Relaxed surfaces of Sr3B2O6 (R-3c)

Miller indices refer to the conventional cell with roughly a = 9.0 Å, c = 12.5 Å. A slab's termination, or an adsorbate's site, needn't be the most stable one. Unless it was free, the lattice is the bulk crystal's, which may come from another functional.

A (01-12) slab (12 B, 36 O and 18 Sr atoms), relaxed in r2SCAN+rVV10:
66
Lattice="6.6489 0 0 0 9.0406 0 0 0 29.2731" pbc="T T F"
O 4.358 5.359 7.764
O 1.033 8.202 7.764
Sr 2.119 6.039 8.11
Sr 5.444 7.521 8.11
B 5.311 4.626 8.429
B 1.986 8.935 8.429
O 1.915 1.217 8.744
O 5.239 3.304 8.744
O 6.476 5.344 8.855
O 3.151 8.217 8.855
Sr 4.16 1.442 9.778
Sr 0.835 3.078 9.778
O 2.251 5.282 10.393
O 5.575 8.279 10.393
B 6.514 0.004 11.076
O 6.369 1.381 11.125
O 3.044 3.14 11.125
B 3.19 4.517 11.076
Sr 6.524 6.089 11.415
Sr 3.2 7.472 11.415
O 4.227 5.143 11.751
O 0.903 8.418 11.751
O 3.779 0.618 12.578
O 0.455 3.903 12.578
Sr 1.531 1.6 12.92
Sr 4.855 2.92 12.92
B 1.437 4.524 13.334
O 1.523 5.913 13.348
O 4.847 7.648 13.348
B 4.762 9.037 13.334
O 5.694 0.751 14.033
O 2.369 3.77 14.033
Sr 3.73 5.853 14.637
Sr 0.406 7.707 14.637
O 1.766 0.751 15.24
O 5.091 3.77 15.24
B 6.023 4.524 15.939
O 5.937 5.913 15.925
O 2.613 7.648 15.925
B 2.698 9.037 15.939
Sr 5.929 1.6 16.354
Sr 2.605 2.92 16.354
O 3.681 0.618 16.695
O 0.356 3.903 16.695
O 3.232 5.143 17.522
O 6.557 8.418 17.522
Sr 0.936 6.089 17.858
Sr 4.26 7.472 17.858
O 1.091 1.381 18.148
O 4.416 3.14 18.148
B 0.946 0.004 18.197
B 4.27 4.517 18.197
O 5.209 5.282 18.88
O 1.885 8.279 18.88
Sr 3.3 1.442 19.495
Sr 6.625 3.078 19.495
O 0.984 5.344 20.419
O 4.309 8.217 20.419
O 5.545 1.217 20.529
O 2.221 3.304 20.529
B 2.149 4.626 20.844
B 5.474 8.935 20.844
Sr 5.341 6.039 21.163
Sr 2.016 7.521 21.163
O 3.102 5.359 21.509
O 6.427 8.202 21.509

A (11-20) slab (12 B, 36 O and 18 Sr atoms), relaxed in r2SCAN+rVV10:
66
Lattice="6.6489 0 0 1.0054 9.7 0 0 0 27.6569" pbc="T T F"
Sr 0.952 0.695 7.875
Sr 2.875 4.155 7.875
O 1.328 6.107 7.974
O 3.505 8.443 7.974
Sr 5.741 7.275 8.129
O 3.271 1.79 8.468
O 0.556 3.06 8.468
O 5.235 0.27 8.607
O 5.241 4.58 8.607
B 4.24 1.078 9.172
B 6.237 3.772 9.172
B 1.38 6.028 9.329
B 3.452 8.522 9.329
O 2.327 5.199 9.97
O 2.506 9.351 9.97
O 7.099 6.705 10.127
O 4.382 7.845 10.127
O 4.179 1.162 10.582
Sr 1.914 2.425 10.629
O 6.297 3.688 10.582
Sr 4.609 5.523 10.928
Sr 6.873 9.027 10.928
Sr 1.289 5.579 12.242
Sr 3.544 8.971 12.242
O 0.817 1.166 12.434
O 3.01 3.684 12.434
Sr 5.238 2.425 12.456
O 3.765 6.654 13.084
O 1.067 7.896 13.084
O 5.678 5.199 13.209
O 5.804 9.351 13.209
B 0.879 1.12 13.821
B 2.948 3.73 13.821
B 4.706 5.97 13.836
B 6.775 8.58 13.836
O 1.851 0.349 14.448
O 1.976 4.501 14.448
O 6.587 1.804 14.573
O 3.889 3.046 14.573
O 4.644 6.016 15.223
Sr 2.416 7.275 15.2
O 6.837 8.534 15.223
Sr 4.111 0.729 15.414
Sr 6.365 4.121 15.414
Sr 0.782 0.673 16.728
Sr 3.046 4.177 16.728
Sr 5.741 7.275 17.028
O 1.357 6.012 17.075
O 3.476 8.538 17.075
O 3.272 1.855 17.53
O 0.555 2.995 17.53
O 5.149 0.349 17.687
O 5.327 4.501 17.687
B 4.202 1.178 18.328
B 6.274 3.672 18.328
B 1.418 5.928 18.485
B 3.415 8.622 18.485
O 2.413 5.12 19.05
O 2.42 9.43 19.05
O 7.098 6.64 19.189
O 4.384 7.91 19.189
Sr 1.914 2.425 19.528
O 4.149 1.257 19.683
O 6.327 3.593 19.683
Sr 4.779 5.545 19.782
Sr 6.702 9.005 19.782

A (0001) slab (12 B, 36 O and 18 Sr atoms), relaxed in r2SCAN+rVV10:
66
Lattice="9.0406 0 0 -4.5203 7.8294 0 0 0 26.4951" pbc="T T F"
B 0 0 7.833
O 7.659 0.155 7.861
O 0.825 1.119 7.861
O 5.077 6.555 7.861
Sr -1.136 2.579 8.185
Sr 2.855 5.556 8.185
Sr -1.718 7.524 8.185
O 0.804 4.099 8.549
O -1.372 5.083 8.549
O 0.568 6.476 8.549
B 0 5.22 8.576
O 3.891 1.374 9.63
B 4.52 2.61 9.615
O 5.905 2.683 9.63
O 3.765 3.772 9.63
Sr 6.112 0.217 10.132
Sr 1.653 2.428 10.132
Sr 5.797 5.184 10.132
B 0 0 10.618
O -0.599 1.255 10.605
O 3.733 6.683 10.605
O -3.134 7.72 10.605
O 0.632 3.982 11.848
B 0 5.22 11.826
O -1.387 5.291 11.848
O 0.756 6.385 11.848
Sr -1.581 2.788 12.26
Sr 2.897 5.066 12.26
Sr -1.316 7.805 12.26
O 5.289 1.454 12.522
O 3.135 2.522 12.522
B 4.52 2.61 12.536
O 5.137 3.854 12.522
B 0 0 13.959
O 1.386 0.087 13.973
O 8.272 1.156 13.973
O 3.903 6.586 13.973
Sr 1.316 2.634 14.235
Sr -2.897 5.373 14.235
Sr 1.581 7.652 14.235
O -0.756 4.054 14.647
O 1.387 5.148 14.647
O -0.632 6.457 14.647
B 0 5.22 14.669
O 5.119 1.355 15.89
B 4.52 2.61 15.877
O 3.134 2.719 15.89
O 5.308 3.756 15.89
Sr 2.868 0.182 16.363
Sr 7.449 2.393 16.363
Sr 3.244 5.255 16.363
B 0 0 16.88
O 0.629 1.236 16.866
O -3.765 6.667 16.866
O 3.136 7.756 16.866
O -0.568 3.963 17.946
B 0 5.22 17.919
O 1.372 5.356 17.946
O -0.804 6.34 17.946
Sr 5.657 0.031 18.31
Sr 1.718 2.915 18.31
Sr 6.186 4.884 18.31
O 3.695 1.49 18.634
O 5.902 2.455 18.634
O 3.963 3.884 18.634
B 4.52 2.61 18.662

A (22-43) slab (24 B, 72 O and 36 Sr atoms), relaxed in r2SCAN+rVV10 with the first 60 atoms held:
132
Lattice="9.752 0 0 -4.1905 15.0876 0 0 0 28.0058" pbc="T T F"
Sr 0.595 2.874 11.679
B 2.578 6.133 11.718
O 5.011 2.68 11.789
O 1.556 0.518 11.934
Sr -0.896 7.695 11.945
O -0.098 12.096 11.887
Sr -2.387 13.062 11.945
O 0.477 9.764 12.013
O 2.95 12.856 12.03
O 6.062 7.015 12.109
Sr 5.814 9.558 12.098
Sr 4.323 14.926 12.098
O 3.526 10.525 12.156
B 5.04 1.4 12.325
O 2.607 4.853 12.254
Sr 7.023 4.659 12.364
O 1.898 7.147 12.38
O 8.059 2.325 12.476
B 2.921 11.646 12.709
B 5.383 6.912 13.316
O 4.435 1.146 13.548
O 6.405 11.411 13.644
B 7.454 2.07 13.7
Sr 1.281 13.899 13.66
O 5.696 13.705 13.77
Sr 3.98 3.632 13.927
O 4.778 8.033 13.869
Sr 2.489 8.999 13.927
O 2.241 11.543 13.915
O 5.353 5.701 13.995
O -1.926 8.793 14.011
O 1.186 2.952 14.09
Sr 0.938 5.495 14.079
O -1.35 6.462 14.137
Sr -0.553 10.863 14.079
O 7.483 0.79 14.236
Sr 2.147 0.596 14.346
B 5.726 12.425 14.306
O 6.774 3.084 14.362
O -1.007 13.349 14.457
B -1.955 7.583 14.69
B 0.507 2.849 15.297
O 5.12 12.17 15.53
O 1.529 7.348 15.626
Sr 6.157 9.836 15.641
B -1.613 13.095 15.681
O 0.82 9.642 15.752
O -0.098 3.97 15.85
Sr 7.365 4.937 15.908
O 7.117 7.48 15.897
Sr 4.666 14.657 15.908
O 0.477 1.639 15.976
O 2.95 4.731 15.993
Sr 5.814 1.433 16.061
O 3.526 2.399 16.119
Sr 4.323 6.8 16.061
O 1.872 13.977 16.072
O -1.583 11.814 16.217
B 0.85 8.362 16.288
Sr 2.832 11.621 16.327
O 5.927 8.672 7.843
O 5.05 10.955 7.953
O 0.239 0.02 8.051
Sr -1.507 8.143 8.179
Sr 0.241 2.544 8.311
B 5.108 9.634 8.346
Sr -3.058 12.645 8.329
O 7.317 5.963 8.432
O 7.824 3.574 8.481
B 7.096 4.694 8.838
O -1.52 10.679 8.751
B 5.219 15 9.267
O 4.277 9.257 9.469
O 0.942 4.487 9.65
Sr 5.467 7.05 9.666
O 6.01 4.468 9.768
O 0.227 6.86 9.774
B -2.244 10.337 9.846
O 8.91 1.063 9.93
O 5.097 13.787 9.94
O 2.23 1.835 10.037
Sr 3.882 11.615 9.988
Sr 6.769 2.157 10.115
Sr 3.508 3.967 10.149
B 0.219 5.538 10.209
O 1.344 11.129 10.21
Sr 0.768 13.538 10.234
O -1.378 14.546 10.171
Sr 2.049 8.583 10.291
O -2.24 9.026 10.358
O -3.084 11.276 10.47
O 3.267 6.397 10.558
B 2.221 0.61 10.679
B 0.572 10.97 11.339
O -0.511 5.226 11.396
O 5.683 0.374 11.616
O -2.256 14.121 16.39
O 3.939 9.269 16.61
B 2.856 3.525 16.667
B 1.207 13.885 17.327
O 0.161 8.098 17.448
O 6.511 3.218 17.535
O 5.668 5.469 17.647
Sr 1.378 5.912 17.715
Sr 2.659 0.957 17.772
O 2.083 3.366 17.796
B 3.209 8.957 17.797
O 0.614 15.036 17.835
Sr -0.081 10.528 17.857
Sr -3.342 12.338 17.891
Sr -0.455 2.879 18.018
O 1.198 12.66 17.969
O 8.082 0.708 18.065
O 4.269 13.432 18.076
B 5.671 4.158 18.16
O 3.2 7.635 18.232
O -2.583 10.027 18.238
Sr -2.04 7.445 18.34
O 2.485 10.008 18.356
O -0.85 5.238 18.536
B 3.77 14.582 18.739
B 6.083 9.801 19.168
O 4.947 3.816 19.255
O 5.356 10.921 19.525
O 5.862 8.532 19.573
Sr 6.485 1.85 19.677
B 8.072 4.861 19.66
Sr 3.186 11.951 19.695
Sr 4.935 6.352 19.827
O 3.188 14.475 19.955
O 8.13 3.54 20.053
O 7.252 5.822 20.163

A (11-23) slab (16 B, 48 O and 24 Sr atoms), relaxed in r2SCAN+rVV10 with the first 34 atoms held:
88
Lattice="6.6489 0 0 -0.5027 14.4021 0 0 0 27.6498" pbc="T T F"
B 0.931 5.278 11.837
O 1.278 10.895 11.848
Sr 4.365 3.621 11.981
Sr -0.097 8.745 11.981
Sr 2.089 13.296 12.185
O -0.162 14.347 12.193
O 3.292 1.342 12.412
Sr 1.041 2.393 12.42
Sr 3.227 6.944 12.625
Sr 5.414 12.068 12.625
O 1.852 4.794 12.757
B 2.199 10.412 12.769
O 2.123 9.094 13.2
O 3.163 11.26 13.297
B 4.256 1.021 13.359
O 5.176 1.979 13.764
O 5.447 7.448 13.789
O 4.603 5.198 13.886
O 3.829 14.131 13.861
B 5.523 6.155 14.291
O 6.114 10.319 14.353
O 0.505 12.485 14.45
O 1.278 2.382 14.893
B 0.429 11.167 14.881
Sr 6.552 0.232 15.025
Sr 3.862 9.511 15.025
Sr 2.089 4.783 15.23
O -0.162 5.834 15.238
O 2.789 7.232 15.457
Sr 0.538 8.283 15.464
Sr 5.414 3.556 15.669
Sr 2.725 12.834 15.669
B 2.199 1.899 15.813
O 1.349 10.684 15.801
O 4.997 7.754 7.947
O 5.726 10.089 7.914
B 5.887 8.772 8.21
O 1.576 0.751 8.587
O -0.15 13.059 8.709
O 1.701 5.032 8.854
Sr 2.784 7.52 8.911
Sr 4.421 11.915 8.879
B 0.967 13.798 8.872
Sr 0.593 2.802 9.033
O 0.412 8.41 8.985
Sr 0.914 10.844 9.376
O 2.13 13.185 9.432
Sr 6.05 6.277 9.544
O 3.156 9.888 9.628
Sr 3.703 0.969 9.732
B 2.719 4.569 9.656
O 2.71 3.213 10.079
O 3.753 5.364 10.103
B 4.204 9.531 10.436
O 5.959 1.546 10.704
O 5.167 10.472 10.798
O 4.347 8.212 10.862
O 4.538 13.727 10.929
B 6.013 0.246 11.25
O 0 4.39 11.283
O 0.97 6.596 11.463
O 2.16 0.581 16.186
O 3.13 2.786 16.367
B 3.766 6.931 16.4
O 4.738 7.852 16.721
O 4.93 13.367 16.788
O 3.82 5.63 16.945
O 4.109 11.107 16.852
B 5.072 12.048 17.213
O 6.026 1.813 17.547
O 0.42 3.964 17.571
Sr 6.076 6.207 17.917
B 0.411 2.608 17.993
O 6.12 11.691 18.022
Sr 3.729 0.9 18.106
O 0.497 8.394 18.218
Sr 1.713 10.735 18.274
Sr 2.537 4.375 18.617
O 2.215 13.169 18.665
Sr -0.156 14.059 18.739
O 1.43 2.145 18.796
B 1.661 7.781 18.778
Sr 4.855 9.664 18.77
O 2.777 8.52 18.941
O 1.554 6.426 19.063
B 3.389 12.807 19.44
O 3.55 11.49 19.736
O 4.279 13.825 19.703

A (10-14) slab (16 B, 48 O and 24 Sr atoms), relaxed in r2SCAN+rVV10 with the first 42 atoms held:
88
Lattice="9.0406 0 0 0 11.2223 0 0 0 26.894" pbc="T T F"
O 0.765 3.863 11.461
O 8.276 9.474 11.461
Sr 2.912 2.482 11.596
Sr 6.128 8.093 11.596
O 5.141 1.233 11.679
O 3.899 6.844 11.679
B 0 2.792 11.903
O 7.655 2.863 11.856
B 0 8.403 11.903
O 1.386 8.474 11.856
B 4.52 0.071 12.118
B 4.52 5.682 12.118
O 3.134 0.001 12.165
O 5.906 5.612 12.165
O 0.621 1.63 12.342
O 8.419 7.241 12.342
Sr 7.432 0.381 12.425
Sr 1.608 5.992 12.425
O 3.755 4.611 12.56
O 5.285 10.222 12.56
Sr 5.824 3.401 13.447
Sr 3.216 9.012 13.447
O 3.755 2.191 14.334
O 5.285 7.803 14.334
Sr 1.608 0.81 14.469
Sr 7.432 6.421 14.469
O 0.621 5.172 14.552
O 8.419 10.783 14.552
O 5.906 1.191 14.729
O 3.134 6.802 14.729
B 4.52 1.12 14.776
B 4.52 6.731 14.776
O 7.655 3.94 15.038
B 0 4.011 14.991
B 0 9.622 14.991
O 1.386 9.551 15.038
O 5.141 5.57 15.215
O 3.899 11.181 15.215
Sr 2.912 4.32 15.298
Sr 6.128 9.932 15.298
O 0.765 2.939 15.433
O 8.276 8.55 15.433
Sr 3.251 1.085 7.866
O 5.33 11.214 8.462
O 3.559 5.377 8.647
O 8.426 2.866 8.806
Sr 7.452 9.671 8.831
O 0.668 8.582 8.891
Sr 1.485 4.155 8.958
B 4.397 4.359 8.999
O 3.204 10.231 8.963
B 4.583 10.164 9.017
O 1.364 1.571 9.144
O 3.786 3.041 9.121
B 9.013 1.689 9.181
O 5.713 4.431 9.273
B 0.037 7.426 9.318
O 7.706 7.363 9.423
Sr 3.002 7.616 9.462
O 5.189 9.061 9.541
O 8.275 0.608 9.646
Sr 6.221 2.088 9.62
O 0.801 6.31 9.688
Sr 7.626 5.147 10.483
Sr 1.317 10.594 10.525
Sr 7.723 1.82 16.369
Sr 1.415 7.266 16.411
O 0.765 0.583 17.248
O 8.24 6.103 17.206
Sr 2.819 10.326 17.274
O 3.851 3.353 17.353
Sr 6.038 4.798 17.433
O 1.334 5.05 17.471
B 9.003 4.988 17.576
O 3.327 7.983 17.621
B 0.027 10.725 17.713
O 5.254 9.373 17.773
O 7.677 10.842 17.75
B 4.457 2.249 17.877
O 5.837 2.182 17.931
B 4.643 8.055 17.895
Sr 7.556 8.259 17.936
O 8.372 3.832 18.003
Sr 1.589 2.743 18.063
O 0.615 9.548 18.088
O 5.482 7.037 18.247
O 3.71 1.2 18.432
Sr 5.79 0.106 19.028

A (12-35) slab (24 B, 72 O and 36 Sr atoms), relaxed in r2SCAN+rVV10 with the first 56 atoms held:
132
Lattice="6.6489 0 0 -0.5027 23.1159 0 0 0 27.7552" pbc="T T F"
Sr 3.095 0.316 11.634
O 5.679 12.005 11.708
O 0.844 1.357 11.78
B 2.701 20.496 11.833
O 1.51 8.053 11.875
Sr 5.917 22.157 11.908
Sr 4.868 5.029 12.054
B 1.434 6.69 12.129
O 2.625 19.133 12.087
O 3.795 2.713 12.181
Sr 1.543 3.754 12.327
O 5.105 15.181 12.253
O 5.95 17.424 12.454
O 3.665 21.268 12.468
Sr 0.406 10.108 12.729
B 6.026 16.076 12.781
O 1.781 12.257 12.881
O 2.355 6.09 12.978
B 4.758 2.271 13.077
Sr 3.73 8.239 13.13
O 4.835 0.923 13.405
O -0.033 20.195 13.39
Sr 2.592 14.593 13.531
O 5.679 3.166 13.605
B 2.701 11.657 13.729
O 0.341 15.634 13.677
Sr 5.917 13.318 13.805
O 1.007 22.33 13.772
O 2.625 10.294 13.983
Sr 4.365 19.306 13.951
B 0.931 20.967 14.026
O 3.292 16.99 14.078
O 5.105 6.342 14.15
Sr 1.041 18.031 14.224
O 5.95 8.584 14.35
O 3.665 12.428 14.365
Sr 0.406 1.269 14.625
B 6.026 7.237 14.678
O 1.781 3.418 14.777
O 1.852 20.367 14.875
B 4.256 16.547 14.974
Sr 3.227 22.515 15.027
O -0.033 11.356 15.287
O 4.332 15.2 15.302
Sr 2.592 5.753 15.428
O 5.176 17.443 15.502
B 2.701 2.817 15.626
O 0.341 6.794 15.574
Sr 5.917 4.478 15.701
O 1.007 13.49 15.669
Sr 4.365 10.467 15.847
O 2.625 1.454 15.88
B 0.931 12.127 15.923
O 3.292 8.151 15.975
O 4.603 20.618 16.047
Sr 1.041 9.192 16.121
O 1.023 0.39 7.838
B 1.989 1.206 8.335
O 1.99 2.586 8.322
Sr 4.938 22.797 8.3
O 3.844 20.686 8.43
O 5.481 9.63 8.567
Sr 1.599 21.359 8.648
O 6.207 11.955 8.826
B 6.374 10.625 8.946
O 3.115 0.585 8.967
Sr 1.048 4.644 9.027
O 2.189 6.805 9.119
B 4.819 20.104 9.229
Sr 3.269 9.337 9.504
O 5.952 20.96 9.506
Sr 4.112 2.752 9.572
O 0.909 10.151 9.655
O 4.803 18.878 9.767
B 3.191 6.26 9.878
O 0.393 14.755 9.948
Sr -0.128 8.024 9.985
Sr 4.916 13.744 10.073
O 3.138 4.854 10.161
O 1.55 16.87 10.173
B 1.489 15.498 10.25
O 5.582 0.934 10.391
O 4.249 6.953 10.406
Sr 1.406 12.557 10.381
O 6.44 3.162 10.535
O 3.65 11.526 10.53
O 2.657 14.819 10.719
Sr 0.396 18.782 10.84
B 6.531 1.808 10.889
O 1.78 21.136 11
Sr 3.769 17.114 11.137
B 4.719 11.105 11.265
O 0.488 5.883 11.487
O 4.871 9.727 11.548
O 5.411 22.897 16.207
O 3.648 3.624 16.268
B 5.562 21.518 16.49
Sr -0.136 15.51 16.618
O 1.853 11.488 16.756
B 4.253 7.7 16.866
Sr 3.237 13.841 16.915
O 0.975 17.805 17.037
O 4.345 6.346 17.221
O -0.018 21.098 17.225
O 6.535 2.554 17.349
O 5.202 8.574 17.364
Sr 2.227 20.066 17.375
B 2.144 17.125 17.505
O 0.998 4.653 17.594
O 2.083 15.754 17.582
Sr 5.365 18.879 17.683
Sr 4.264 1.484 17.77
O 3.24 17.868 17.807
B 0.944 3.248 17.878
O 5.479 13.746 17.988
O 2.723 22.473 18.1
Sr 0.024 6.756 18.183
O 4.33 11.663 18.249
Sr 0.867 0.17 18.251
B 5.463 12.519 18.526
O 1.946 2.703 18.636
Sr 3.088 4.864 18.728
O 1.021 8.923 18.788
B 3.907 21.998 18.81
O 4.075 20.669 18.93
Sr 2.034 11.264 19.107
O 4.801 22.993 19.188
O -0.211 11.937 19.325
O 2.145 6.922 19.433
B 2.146 8.302 19.42
Sr 5.344 9.827 19.455
O 3.112 9.117 19.917

A (21-34) slab (20 B, 60 O and 30 Sr atoms), relaxed in r2SCAN+rVV10 with the first 46 atoms held:
110
Lattice="6.6489 0 0 -1.0054 20.5187 0 0 0 27.4891" pbc="T T F"
O 0.341 18.121 11.603
O 3.292 19.536 11.612
O 1.781 14.656 11.774
Sr 2.592 17.08 11.751
O 1.51 10.338 11.974
O -0.196 5.259 12.068
O 0.47 8.182 12.199
Sr 0.406 12.549 12.224
Sr -0.732 15.931 12.368
O 5.608 3.049 12.497
B 1.434 9.099 12.596
B 4.256 19.358 12.596
B -0.12 4.055 12.756
B 2.701 14.315 12.756
O 5.176 20.365 12.855
Sr 4.868 7.482 12.984
Sr 3.73 10.864 13.128
O 3.665 15.232 13.153
O 4.332 18.155 13.284
O 2.625 13.076 13.378
Sr 1.543 6.333 13.601
O 2.355 8.758 13.578
O 0.844 3.878 13.74
O 3.795 5.293 13.749
O 2.284 0.413 13.911
Sr 3.095 2.838 13.888
O 1.007 16.614 14.111
O 5.95 11.535 14.205
O -0.033 14.458 14.336
Sr -0.097 18.826 14.361
Sr 6.419 1.689 14.505
O 5.105 9.325 14.634
B 4.758 5.116 14.733
B 0.931 15.375 14.733
B 3.204 0.072 14.893
B 6.026 10.331 14.893
O 5.679 6.123 14.992
Sr 4.365 13.759 15.121
O 4.168 0.99 15.29
Sr 3.227 17.14 15.265
O 4.835 3.912 15.421
O 2.123 19.352 15.515
Sr 1.041 12.609 15.738
O 1.852 15.034 15.715
O 0.341 10.154 15.877
O 3.292 11.569 15.886
O -0.296 13.217 7.911
O 5.556 10.937 8.315
B -0.166 11.955 8.403
O 2.89 16.263 8.532
O 0.492 16.407 8.606
Sr 4.169 18.381 8.6
Sr 5.071 15.087 8.673
B 1.696 17.048 8.69
O 1.902 18.371 9.035
O 1.008 11.693 9.204
Sr 3.335 10.799 9.31
Sr 1.546 14.175 9.273
O 2.204 8.332 9.655
O 3.724 13.216 9.694
O 2.058 4.144 10.063
O -0.918 19.49 10.057
Sr 1.046 6.253 10.185
Sr -0.081 9.758 10.173
O 0.953 2.001 10.326
B 2.008 2.825 10.486
B 3.216 7.993 10.522
O 5.018 17.242 10.489
B 4.754 12.992 10.564
B -0.711 18.273 10.699
O 4.318 8.77 10.76
O 5.686 13.994 10.81
Sr 5.501 1.087 10.899
O 3.169 2.339 11.17
Sr 4.179 4.56 11.154
O 3.127 6.755 11.23
O 4.912 11.737 11.157
Sr 1.075 20.401 11.187
O 1.511 2.416 16.259
Sr 0.459 4.611 16.335
O 1.47 6.832 16.319
Sr 2.558 9.289 16.302
O 5.37 17.953 16.332
Sr 5.786 8.084 16.59
O 0.32 0.401 16.729
O 4.596 15.696 16.679
B 4.344 11.417 16.79
B 5.528 16.698 16.925
B 1.422 1.178 16.967
B 2.63 6.347 17.003
O 5.264 12.448 17
O 3.686 7.171 17.163
Sr 3.592 2.918 17.304
Sr 3.714 19.932 17.316
O 2.58 5.027 17.426
O 4.551 10.2 17.432
O 2.434 0.839 17.834
O -0.091 16.474 17.795
Sr 2.087 15.515 18.216
Sr 0.298 18.891 18.179
O 2.625 17.996 18.285
O 1.731 11.319 18.454
B 1.937 12.641 18.799
Sr 5.211 14.603 18.816
Sr -0.536 11.309 18.889
O 3.141 13.283 18.883
O 0.742 13.427 18.957
B 3.799 17.735 19.086
O 4.725 18.752 19.174
O 3.929 16.472 19.578
